Relaxed structures: amorphous SiO2/HfO2 with an oxide layer of 75% In and 25% Nb

Each slab has the added oxide between SiO2 below and HfO2 above. Learned potentials melted, quenched and relaxed it. DFT then relaxed only its middle, for up to 12 steps.

A slab (Hf24In6Nb2O110Si24), relaxed in r2SCAN:
166
Lattice="10.5 0 0 0 10.5 0 0 0 29" pbc="T T F"
O 0.84 8.941 5.016
O 9.098 7.178 5.259
O 5.346 7.885 5.335
O 3.725 9.862 5.28
O 8.989 4.465 5.521
O 6.382 10.398 5.47
O 1.665 0.791 5.583
O 8.192 1.866 5.676
O 2.261 3.598 5.748
O 4.191 5.452 5.712
O 6.791 5.821 5.736
Si 2.143 9.735 5.721
Si 9.937 8.491 5.795
Si 5.168 9.394 5.903
O 8.937 9.77 5.885
Si 8.383 5.905 6.005
Si 5.375 6.476 6.134
Si 7.77 0.373 6.184
Si 1.586 2.216 6.345
Si 9.028 3.075 6.373
Si 2.922 4.879 6.539
O 0.037 2.566 6.551
O 1.899 6.135 6.778
O 2.336 8.826 7.082
O 10.449 7.977 7.25
O 5.347 9.317 7.532
O 8.534 5.994 7.631
Si 1.474 7.513 7.558
O 2.355 1.893 7.732
O 5.153 6.781 7.731
O 7.542 0.557 7.78
O 8.458 3.424 7.871
O 3.437 4.273 7.97
Si 5.214 8.133 8.646
Si 8.52 4.809 8.741
Si 2.932 2.97 8.785
O 1.534 7.283 9.147
Si 7.729 0.66 9.356
O 3.835 8.396 9.406
O 4.189 2.405 9.615
O 9.862 5.075 9.614
O 7.299 4.692 9.805
O 6.316 7.85 9.777
O 9.213 1.143 9.944
O 6.456 1.389 9.975
O 1.911 3.458 9.958
O 10.492 9.212 10.066
O 7.905 9.706 10.099
Si 1.004 8.029 10.476
Si 4.982 1.449 10.617
O 4.154 0.076 10.73
Si 9.362 10.156 10.694
Si 3.675 9.059 10.863
Si 10.068 5.475 11.176
O 2.167 8.788 11.323
Si 7.211 4.993 11.405
O 0.349 6.877 11.39
Si 6.128 7.617 11.375
Si 1.798 3.579 11.582
O 6.005 6.029 11.643
O 8.616 5.667 11.848
O 4.692 8.261 11.837
O 0.359 4.287 11.913
O 5.206 1.895 12.157
O 1.829 2.103 12.222
O 2.886 4.649 12.253
O 9.498 10.153 12.298
O 6.973 3.756 12.368
O 7.154 8.303 12.379
O 7.734 1.39 12.966
Si 6.463 2.407 13.055
Si 8.734 0.277 13.6
In 6.057 9.342 13.741
O 4.063 10.018 13.819
O 2.993 7.297 13.874
Nb 3.061 5.407 14.028
In 1.441 1.752 14.159
O 10.001 0.751 14.541
O 5.981 2.505 14.574
O 2.066 3.754 14.578
O 7.846 9.866 14.589
O 4.718 5.081 14.754
Nb 3.283 8.892 15.04
O 5.132 8.094 15.169
O 2.22 0.195 15.367
O 1.375 8.382 15.582
O 2.145 5.83 15.795
O 7.3 4.861 15.878
In 6.114 6.543 16.053
In 0.122 10.025 16.144
Hf 5.537 3.573 16.188
O 1.018 2.102 16.272
Hf 1.73 3.929 16.604
O 3.689 2.779 16.655
O 10.383 4.92 16.666
Hf 0.544 6.868 16.671
O 9.483 8.356 16.902
O 3.726 9.634 16.98
Hf 2.618 1.091 17.339
O 6.767 2.73 17.541
In 8.528 4.355 17.545
O 5.203 5.266 17.469
O 6.01 7.942 17.69
O 1.093 10.309 18.044
O 6.575 10.283 18.194
O 7.834 6.366 18.252
O 1.546 6.634 18.254
Hf 7.947 8.639 18.403
O 1.838 2.962 18.485
O 9.256 2.573 18.616
Hf 4.795 9.425 18.593
Hf 7.539 1.447 18.87
O 3.888 0.912 18.995
O 8.937 10.402 19.01
Hf 5.69 6.227 19.2
O 9.695 4.825 19.486
O 4.156 7.663 19.48
O 9.516 8.062 19.683
Hf 0.364 3.145 19.81
Hf 0.251 9.828 19.828
O 4.142 4.937 19.887
Hf 2.533 6.479 19.956
Hf 8.652 6.297 20.137
O 6.876 7.936 20.137
In 4.352 2.814 20.153
O 6.274 1.674 20.339
O 0.795 1.231 20.438
O 6.884 5.076 20.364
O 1.517 8.296 20.426
O 1.485 4.779 20.488
O 2.83 3.036 22.047
O 8.078 3.047 22.038
O 2.832 6.542 22.045
O 8.082 6.533 22.038
O 2.828 10.038 22.046
O 8.076 10.035 22.037
O 0.304 3.041 22.233
O 5.552 3.041 22.233
O 0.307 6.541 22.237
O 5.555 6.539 22.231
O 0.302 10.04 22.232
O 5.551 10.04 22.234
Hf 1.421 1.29 22.528
Hf 6.668 1.29 22.521
Hf 1.424 4.79 22.529
Hf 6.675 4.79 22.524
Hf 1.423 8.291 22.53
Hf 6.67 8.29 22.52
Hf 4.089 3.038 23.628
Hf 9.336 3.039 23.622
Hf 4.092 6.538 23.627
Hf 9.336 6.537 23.624
Hf 4.086 10.038 23.629
Hf 9.335 10.038 23.621
O 2.795 1.288 24
O 8.045 1.291 23.986
O 2.8 4.791 23.998
O 8.047 4.792 23.999
O 2.798 8.291 24.002
O 5.24 8.288 24.05
O 8.046 8.287 23.99
O 5.238 1.29 24.053
O 10.485 1.289 24.05
O 5.242 4.789 24.051
O 10.489 4.788 24.052
O 10.486 8.291 24.054

A slab (Hf24In6Nb2O110Si24), relaxed in r2SCAN:
166
Lattice="10.5 0 0 0 10.5 0 0 0 29" pbc="T T F"
O 9.739 0.756 5.043
O 1.187 9.284 5.172
O 9.006 8.667 5.37
O 8.738 3.546 5.469
O 8.251 6.157 5.454
Si 10.173 9.781 5.629
O 2.245 6.961 5.829
O 3.973 8.956 5.772
O 6.047 0.08 5.888
Si 9.345 2.083 5.953
O 5.645 2.652 5.979
O 3.972 4.904 5.978
O 6.487 8.022 6.041
Si 2.411 8.58 6.044
Si 8.047 7.609 6.168
Si 8.325 4.835 6.391
Si 5.438 9.182 6.447
O 3.032 2.526 6.497
O 0.265 2.458 6.619
Si 4.377 3.445 6.611
Si 6.451 1.424 6.691
O 8.058 1.578 6.814
Si 2.793 5.747 6.758
O 1.712 4.614 7.229
O 6.914 4.845 7.238
O 10.213 9.863 7.25
Si 1.647 2.975 7.252
O 9.506 5.06 7.504
O 2.159 9.079 7.58
O 8.411 7.379 7.776
O 3.34 6.514 8.07
O 5.422 9.258 8.09
O 5.941 1.275 8.224
O 4.755 3.789 8.171
O 0.404 7.352 8.173
Si 0.667 8.96 8.194
Si 9.608 6.411 8.402
Si 6.05 4.673 8.619
O 1.731 2.239 8.681
Si 5.157 0.09 9.022
O 5.586 6.082 9.24
O 3.644 0.632 9.329
Si 4.059 6.541 9.516
O 0.466 9.457 9.668
O 6.936 3.929 9.771
Si 2.563 1.681 9.922
O 9.636 6.063 9.975
O 4.092 7.95 10.311
O 3.242 5.513 10.43
O 5.647 10.097 10.489
O 3.196 2.893 10.773
O 1.431 1.019 10.902
Si 0.269 10.404 10.917
O 0.951 4.292 10.968
O 9.239 0.328 11.082
Si 2.564 4.324 11.251
Si 10.12 5.216 11.295
Si 4.789 8.996 11.337
Si 7.335 3.736 11.355
O 8.846 4.283 11.64
O 7.444 2.141 11.704
O 0.766 9.416 12.148
O 3.541 9.778 12.07
Si 8.293 0.916 12.303
O 6.215 4.455 12.266
O 5.74 8.305 12.433
O 0.127 6.064 12.567
O 8.386 7.955 12.724
O 2.986 4.543 12.8
Si 2.212 9.67 12.946
O 7.268 10.343 12.948
Si 7.098 8.742 13.258
O 9.405 1.213 13.448
In 10.267 7.836 13.418
O 2.171 8.264 13.819
O 1.899 0.433 13.918
In 5.484 4.026 14.082
In 2.097 3.805 14.409
O 6.936 2.772 14.752
O 6.895 8.462 14.848
O 3.884 2.903 14.914
Hf 0.027 0.792 14.968
O 0.081 9.179 15.02
O 0.392 2.87 15.158
O 3.765 9.616 15.528
Nb 2.07 8.935 15.683
O 5.667 5.41 15.777
O 9.112 5.897 15.767
In 3.817 1.133 15.902
O 1.486 5.109 15.873
In 7.257 6.851 15.948
O 8.922 0.624 16.284
Nb 10.151 4.444 16.315
Hf 7.359 2.05 16.421
O 1.59 0.313 16.503
O 5.769 0.801 16.688
O 2.163 7.532 16.785
O 8.958 3.23 16.931
O 6.517 3.446 17.778
Hf 5.418 5.143 17.782
O 3.638 4.139 17.931
In 2.223 5.669 17.854
O 3.51 1.483 17.999
O 6.87 6.587 18.046
O 0.393 4.497 18.114
O 0.21 9.23 18.148
O 7.249 9.265 18.093
Hf 9.034 10.404 18.192
O 3.663 9.562 18.359
Hf 5.494 0.075 18.545
Hf 1.838 0.277 18.594
O 4.255 6.616 18.609
O 7.571 1.238 18.696
O 10.415 1.339 18.692
O 1.789 6.91 19.492
Hf 3.641 2.878 19.579
O 9.056 6.856 19.596
Hf 7.379 7.915 19.572
Hf 7.037 2.894 19.686
Hf 0.295 3.09 19.662
Hf 0.138 7.971 19.727
Hf 3.543 8.079 19.669
O 5.331 1.577 19.867
O 1.978 1.724 19.957
O 8.882 3.709 20.111
O 5.441 4.206 20.053
O 5.498 9.02 20.084
O 8.904 9.395 20.118
O 1.995 4.163 20.171
O 1.866 9.392 20.178
O 0.159 2.904 21.787
O 3.684 2.905 21.79
O 7.172 2.902 21.793
O 0.174 8.155 21.785
O 3.694 8.157 21.783
O 7.184 8.154 21.788
O 0.175 0.183 21.979
O 3.679 0.184 21.977
O 7.178 0.184 21.985
O 0.176 5.43 21.985
O 3.682 5.432 21.986
O 7.178 5.433 21.991
Hf 1.926 4.324 22.27
Hf 5.429 4.319 22.279
Hf 8.924 4.318 22.276
Hf 1.928 9.573 22.263
Hf 5.43 9.569 22.267
Hf 8.925 9.569 22.269
Hf 0.171 1.656 23.37
Hf 3.676 1.655 23.371
Hf 7.174 1.656 23.378
Hf 0.18 6.908 23.372
Hf 3.684 6.91 23.371
Hf 7.182 6.91 23.378
O 1.918 2.954 23.737
O 1.935 8.208 23.735
O 5.434 8.206 23.746
O 8.93 8.205 23.748
O 1.925 0.515 23.788
O 5.421 0.509 23.794
O 8.926 0.51 23.796
O 5.423 2.952 23.756
O 8.917 2.953 23.754
O 1.931 5.768 23.794
O 5.429 5.764 23.802
O 8.933 5.762 23.8

A slab (Hf24In6Nb2O110Si24), relaxed in r2SCAN:
166
Lattice="10.5 0 0 0 10.5 0 0 0 29" pbc="T T F"
O 8.508 2.124 5.233
O 8 7.351 5.243
O 0.157 7.94 5.2
O 2.84 7.321 5.283
O 0.565 1.267 5.387
O 5.411 6.386 5.448
O 2.162 9.77 5.397
O 5.884 2.443 5.472
O 3.276 1.653 5.603
O 7.429 4.682 5.601
O 9.048 9.944 5.598
Si 1.643 8.293 5.78
Si 9.2 8.319 5.849
Si 9.534 1 5.865
Si 7.337 3.072 5.906
Si 6.974 6.236 5.919
Si 1.981 0.748 6.012
Si 3.934 6.487 6.142
Si 4.66 1.943 6.422
O 3.195 5.057 6.367
O 4.979 0.571 7.238
O 1.437 8.235 7.377
O 9.583 1.3 7.469
O 7.467 2.858 7.514
O 4.41 3.12 7.511
O 7.012 6.582 7.52
O 9.196 7.953 7.452
O 4.149 7.168 7.584
O 1.915 0.639 7.658
Si 3.121 4.091 7.655
O 1.792 3.168 7.787
O 7.395 0.229 8.084
Si 8.22 1.629 8.272
Si 5.835 0.018 8.491
Si 8.152 7.243 8.481
Si 1.863 1.843 8.749
O 5.469 9.005 8.849
O 8.872 5.836 8.932
O 2.906 4.948 9.021
Si 4.423 7.777 9.037
Si 1.545 8.282 8.972
O 1.071 6.807 9.382
O 3.06 8.499 9.512
O 5.707 1.078 9.725
O 3.194 1.963 9.712
O 0.692 1.807 9.844
O 8.513 1.859 9.806
O 7.695 8.091 9.808
O 0.645 9.346 9.765
Si 1.71 5.497 10.013
O 4.85 6.602 10.09
O 0.386 4.594 10.3
Si 9.368 5.293 10.368
O 8.336 4.165 10.957
Si 3.61 2.53 11.182
Si 8.484 2.599 11.224
O 4.384 3.964 11.155
Si 6.032 0.944 11.298
Si 4.222 5.623 11.266
O 2.594 5.804 11.34
O 9.305 6.568 11.289
Si 7.761 8.829 11.28
Si 0.286 9.449 11.355
O 9.152 9.664 11.368
Si 0.795 1.814 11.465
O 6.533 9.918 11.473
O 0.966 0.301 11.959
O 4.612 1.46 11.962
O 7.168 1.942 11.959
O 9.874 2.356 12.04
O 2.162 2.601 12
O 0.776 8.26 12.282
O 4.932 6.138 12.608
O 7.647 8.026 12.721
In 9.704 7.264 13.11
O 10.151 5.307 13.862
O 5.71 10.021 14.446
O 2.583 4.883 14.476
In 4.665 5.432 14.467
O 9.518 8.89 14.492
In 7.488 9.056 14.569
O 4.817 3.365 14.742
O 2.212 9.073 14.829
In 5.795 1.575 15.091
Nb 0.856 5.168 15.163
In 2.823 2.83 15.288
In 4.06 9.272 15.445
Hf 0.522 9.185 15.708
O 0.769 3.372 15.837
O 4.323 7.012 15.773
O 7.578 1.011 15.88
O 3.831 1.104 15.866
O 0.62 6.884 15.895
O 7.489 7.357 15.909
O 0.492 0.625 16
O 6.285 4.92 17.061
O 4.646 9.738 17.436
Hf 0.568 1.869 17.491
O 2.59 2.83 17.514
O 2.157 5.515 17.5
Nb 7.348 6.367 17.455
O 9.911 8.58 17.456
O 9.275 3.051 17.563
O 2.27 8.11 17.636
O 5.813 2.269 17.721
O 9.277 5.842 17.682
Hf 3.861 6.772 17.717
Hf 7.846 1.564 17.785
Hf 0.563 6.855 18.012
O 5.824 7.402 18.026
Hf 3.976 1.268 18.051
O 2.004 0.491 18.302
O 9.644 0.678 18.458
O 7.314 10.335 18.68
Hf 5.87 3.928 19.041
O 4.212 5.178 18.954
Hf 2.345 4.137 19.118
Hf 5.768 9.129 19.124
Hf 9.185 9.352 19.136
Hf 9.301 4.281 19.176
Hf 2.508 9.346 19.243
O 7.453 5.229 19.298
O 0.671 2.839 19.489
O 0.587 5.382 19.453
O 4.052 2.744 19.619
O 7.62 2.722 19.589
O 3.979 7.9 19.595
O 7.693 8.022 19.572
O 0.597 8.265 19.639
O 4.219 0.013 19.66
O 2.351 3.918 21.264
O 5.848 3.924 21.262
O 9.35 3.918 21.259
O 2.352 9.166 21.263
O 5.849 9.173 21.26
O 9.346 9.169 21.261
O 2.349 1.389 21.456
O 5.848 1.396 21.454
O 9.35 1.392 21.456
O 2.349 6.639 21.457
O 5.849 6.646 21.461
O 9.349 6.641 21.451
Hf 0.6 2.506 21.745
Hf 4.098 2.509 21.745
Hf 7.6 2.51 21.743
Hf 0.6 7.755 21.743
Hf 4.098 7.758 21.747
Hf 7.6 7.76 21.744
Hf 2.348 5.169 22.849
Hf 5.848 5.173 22.849
Hf 9.348 5.172 22.843
Hf 2.349 10.419 22.848
Hf 5.848 10.423 22.844
Hf 9.348 10.421 22.846
O 0.599 3.876 23.217
O 4.1 3.877 23.22
O 7.599 3.878 23.217
O 0.597 9.125 23.214
O 4.1 9.127 23.221
O 7.599 9.128 23.218
O 0.599 1.067 23.275
O 4.098 1.069 23.271
O 7.598 1.07 23.269
O 0.596 6.318 23.272
O 4.097 6.319 23.276
O 7.602 6.32 23.27

A slab (Hf24In6Nb2O110Si24), relaxed in r2SCAN:
166
Lattice="10.5 0 0 0 10.5 0 0 0 30" pbc="T T F"
O 2.934 7.616 5.486
O 2.021 5.082 5.64
O 2.283 10.496 5.854
O 10.009 3.853 6.005
O 4.697 5.555 6.044
Si 3.159 6.142 6.17
O 1.854 2.555 6.26
O 7.084 4.106 6.261
Si 1.091 3.98 6.438
Si 2.674 8.983 6.368
O 6.705 0.15 6.619
Si 2.622 1.268 6.838
O 4.266 1.364 6.826
O 9.384 10.019 6.815
Si 8.585 3.684 6.852
Si 6.032 5.204 6.934
O 4.204 9.258 6.946
Si 5.177 0.056 7.225
O 8.49 2.088 7.195
O 6.965 6.523 7.188
O 1.292 8.655 7.2
Si 8.154 0.487 7.346
O 9.471 7.399 7.418
Si 10.236 8.835 7.611
O 2.877 6.383 7.757
O 1.141 4.42 8.005
O 8.774 4.814 8.032
Si 8.352 6.4 8.05
O 2.164 1.002 8.398
O 5.543 4.683 8.408
Si 2.068 5.465 8.821
O 5.476 10.496 8.788
O 8.065 0.122 8.924
O 10.206 9.215 9.192
O 7.944 6.757 9.544
O 3.232 4.75 9.694
O 1.142 6.435 9.682
Si 4.821 5.157 9.764
Si 2.433 1.138 10.008
Si 8.987 9.907 10.068
Si 5.514 0.701 10.249
O 4.962 6.739 10.156
O 6.664 1.853 10.335
O 3.999 1.272 10.423
O 1.729 10.311 10.588
O 1.784 2.502 10.68
O 9.116 0.716 11.052
O 5.339 4.325 11.075
Si 8.3 7.082 11.08
O 8.438 8.716 11.05
Si 0.735 6.41 11.242
Si 7.968 1.877 11.329
O 3.44 8.57 11.292
O 8.597 3.344 11.385
O 9.665 6.293 11.452
O 5.948 10.234 11.471
Si 4.497 7.404 11.586
O 1.304 4.998 11.814
Si 2.015 9.202 11.758
O 1.114 7.839 11.863
Si 1.83 3.477 11.964
O 7.32 6.367 12.126
O 3.919 6.133 12.445
Si 4.604 4.658 12.487
O 5.569 8.045 12.573
O 3.309 3.693 12.722
In 7.774 4.524 12.811
O 7.364 1.602 12.852
Si 5.838 9.581 12.97
O 1.839 9.981 13.114
O 1.085 2.846 13.25
O 5.711 4.547 13.664
O 4.683 10.276 13.812
O 7.167 9.505 13.99
In 0.905 0.937 14.133
O 8.475 3.373 14.462
O 9.452 0.519 14.627
Nb 7.871 1.431 14.663
Hf 2.271 3.738 14.988
O 8.697 7.384 15.011
O 3.526 2.358 15.106
Si 7.395 8.362 15.232
O 6.069 7.47 15.348
O 0.393 5.276 15.475
In 5.271 5.672 15.482
Hf 4.09 0.413 15.597
O 6.208 1.313 15.597
O 2.06 0.308 15.696
O 0.803 2.682 15.803
O 3.277 5.201 15.955
Hf 9.637 3.675 16.199
Nb 10.01 6.729 16.294
O 0.495 8.257 16.26
O 7.711 9.261 16.543
O 8.379 2.093 16.61
O 3.949 9.257 16.742
O 5.595 4.235 16.846
O 8.569 5.296 16.789
In 1.033 9.952 17.173
Hf 6.184 2.484 17.4
O 4.487 1.347 17.459
In 3.635 5.042 18.216
O 10.186 6.509 18.233
O 2.243 6.994 18.286
O 10.137 0.358 18.383
O 2.278 3.382 18.41
O 10.062 3.53 18.352
Hf 3.619 8.467 18.499
In 7.399 9.243 18.525
O 7.533 3.442 18.604
O 4.801 6.705 18.64
O 7.065 0.861 18.69
Hf 8.793 1.843 18.73
O 2.313 10.308 18.823
Hf 8.559 5.274 18.912
O 7.518 7.014 18.941
Hf 3.362 1.749 18.994
O 4.82 3.413 19.34
O 5.342 9.132 19.447
Hf 1.1 6.942 19.945
O 0.153 8.655 19.931
Hf 0.947 3.675 20.009
Hf 5.976 7.254 20.245
Hf 0.489 0.002 20.335
O 2.325 5.132 20.298
O 1.786 1.796 20.446
O 10.084 5.222 20.46
O 2.899 8.194 20.504
O 4.366 1.198 20.581
O 9.607 1.686 20.578
O 7.471 4.743 20.639
O 7.512 9.221 20.617
Hf 5.766 3.744 21.167
O 4.925 5.728 21.341
Hf 5.85 10.406 21.306
O 6.763 1.994 21.546
O 7.321 6.936 21.812
O 5.287 8.412 21.991
O 1.759 10.22 21.989
O 1.395 3.576 22.114
O 1.613 6.836 22.129
O 9.77 10.195 22.113
Hf 2.971 1.584 22.251
Hf 8.577 1.441 22.403
O 4.019 3.402 22.404
Hf 2.914 5.197 22.429
Hf 8.61 5.264 22.369
O 9.656 7.054 22.367
Hf 3.202 8.621 22.438
O 9.265 3.36 22.608
O 4.198 0.045 22.676
Hf 8.273 8.563 22.774
O 7.27 10.357 22.772
O 6.701 4.777 23.148
Hf 5.827 6.641 23.227
O 3.832 6.787 23.489
Hf 0.578 10.294 23.702
Hf 0.402 3.409 23.808
Hf 0.516 6.947 23.828
O 1.79 1.625 23.914
O 9.786 1.444 24.096
O 1.783 5.051 24.137
O 9.806 5.234 24.149
O 1.871 8.672 24.068
O 7.103 7.767 24.179
O 9.844 8.704 24.253

A slab (Hf24In6Nb2O110Si24), relaxed in r2SCAN:
166
Lattice="10.5 0 0 0 10.5 0 0 0 29" pbc="T T F"
O 0.076 7.246 5.011
O 2.615 6.814 5.187
O 7.717 6.801 5.54
O 3.907 4.44 5.592
O 5.443 2.107 5.678
O 6.523 4.466 5.729
O 1.752 9.341 5.653
O 3.986 0.092 5.837
O 5.176 6.732 5.829
Si 1.427 7.761 5.763
Si 9.23 7.217 5.94
Si 3.738 6.014 6.02
O 6.92 10.473 6.023
O 9.103 8.836 6.126
Si 5.208 3.607 6.155
Si 6.545 5.991 6.296
Si 5.449 0.635 6.357
Si 2.524 10.424 6.585
O 1.488 1.186 6.811
Si 8.323 10.082 6.794
O 9.348 0.839 6.996
O 10.342 3.313 7.025
O 9.539 5.99 6.984
O 1.266 7.563 7.379
Si 0.108 1.765 7.505
O 3.376 6.123 7.605
O 5.057 3.62 7.771
Si 10.142 4.735 7.805
O 6.45 5.825 7.947
O 5.37 0.556 7.976
O 2.964 9.984 8.104
O 7.96 9.428 8.22
O 1.083 5.178 8.416
Si 2.001 6.512 8.376
Si 5.653 4.68 8.834
Si 4.172 0.146 8.982
O 9.102 4.366 9.018
O 0.307 1.953 9.148
O 3.739 1.534 9.698
O 4.362 5.063 9.72
Si 8.249 9.284 9.806
O 6.671 4.116 9.898
O 2.542 6.97 9.857
O 9.771 8.93 10.137
O 4.571 9.579 10.132
O 7.865 0.246 10.437
Si 8.198 4.162 10.353
O 7.141 8.238 10.395
Si 0.419 2.417 10.722
Si 3.694 6.108 10.725
O 2.247 10.259 10.891
Si 2.921 1.243 11.047
O 8.198 2.741 11.162
O 0.057 3.902 11.248
O 1.921 2.41 11.315
O 4.962 6.951 11.3
O 8.482 5.339 11.434
Si 8.512 1.214 11.517
O 10.148 1.213 11.533
In 0.731 8.973 11.566
Si 6.272 7.857 11.694
Si 3.987 9.618 11.666
O 2.846 5.323 11.845
O 0.367 6.919 11.906
O 3.982 0.762 12.228
Nb 10.119 5.415 12.436
O 5.476 9.167 12.394
O 3.044 8.659 12.594
O 7.213 7.302 12.839
O 7.973 0.732 12.973
Si 2.74 4.765 13.377
O 10.473 9.466 13.399
O 3.349 3.303 13.514
O 1.125 4.876 13.843
O 9.291 5.738 14.178
O 3.611 5.833 14.222
In 4.362 8.698 14.254
In 3.711 1.543 14.38
Si 8.307 0.508 14.511
O 2.052 0.341 14.573
Si 0.567 10.292 14.624
In 7.849 7.391 14.722
O 9.867 0.985 14.896
O 5.049 0.036 15.02
O 8.012 9.568 15.276
O 5.809 7.46 15.351
O 7.441 1.473 15.49
Hf 10.474 5.48 15.91
O 3.211 8.027 15.863
Hf 4.332 6.253 15.974
O 0.461 9.414 16.001
O 3.346 2.308 16.307
O 9.307 7.204 16.252
O 1.978 5.003 16.48
O 9.256 4.036 16.572
O 5.261 4.611 16.599
Hf 6.263 10.461 16.706
In 9.037 1.985 16.875
In 2.182 9.137 17.147
Nb 2.626 3.479 17.442
Hf 9.347 8.945 17.443
O 4.518 0.075 17.738
O 7.2 8.958 17.771
O 10.007 0.417 17.927
O 7.236 1.231 17.932
O 4.164 6.475 18.044
O 10.441 5.717 18.093
O 1.171 2.595 18.161
O 0.603 8.266 18.216
O 7.211 6.14 18.267
Hf 5.441 4.838 18.538
Hf 8.718 4.769 18.612
O 3.814 3.701 18.872
O 9.284 2.877 19.133
O 2.874 8.881 19.103
O 6.932 3.718 19.255
O 8.989 8.249 19.416
Hf 0.269 1.44 19.594
Hf 7.046 7.711 19.562
Hf 4.038 10.479 19.623
Hf 0.217 6.982 19.68
Hf 7.42 1.855 19.82
Hf 3.787 7.27 19.818
O 5.309 8.754 19.907
O 2.105 0.716 20.159
O 5.533 6.137 20.244
O 2.049 6.272 20.225
O 9.02 0.689 20.346
O 5.681 0.915 20.281
O 9.128 5.777 20.284
O 0.329 2.049 21.924
O 3.819 2.049 21.923
O 7.325 2.044 21.921
O 0.332 7.296 21.904
O 3.815 7.297 21.906
O 7.325 7.29 21.902
O 0.327 4.767 22.116
O 3.827 4.768 22.116
O 7.327 4.762 22.107
O 0.33 10.021 22.106
O 3.825 10.021 22.106
O 7.327 10.017 22.1
Hf 2.077 0.64 22.404
Hf 5.577 0.634 22.398
Hf 9.079 0.634 22.399
Hf 2.077 5.884 22.395
Hf 5.578 5.878 22.39
Hf 9.077 5.878 22.39
Hf 0.327 3.297 23.511
Hf 3.827 3.298 23.51
Hf 7.327 3.295 23.507
Hf 0.329 8.544 23.491
Hf 3.825 8.546 23.492
Hf 7.327 8.543 23.486
O 2.076 2.002 23.886
O 5.577 1.999 23.876
O 9.077 1.997 23.879
O 2.077 4.446 23.929
O 5.58 4.444 23.929
O 9.073 4.442 23.928
O 5.575 7.25 23.857
O 9.078 7.247 23.858
O 2.075 7.251 23.869
O 2.077 9.694 23.923
O 5.579 9.69 23.918
O 9.076 9.687 23.916
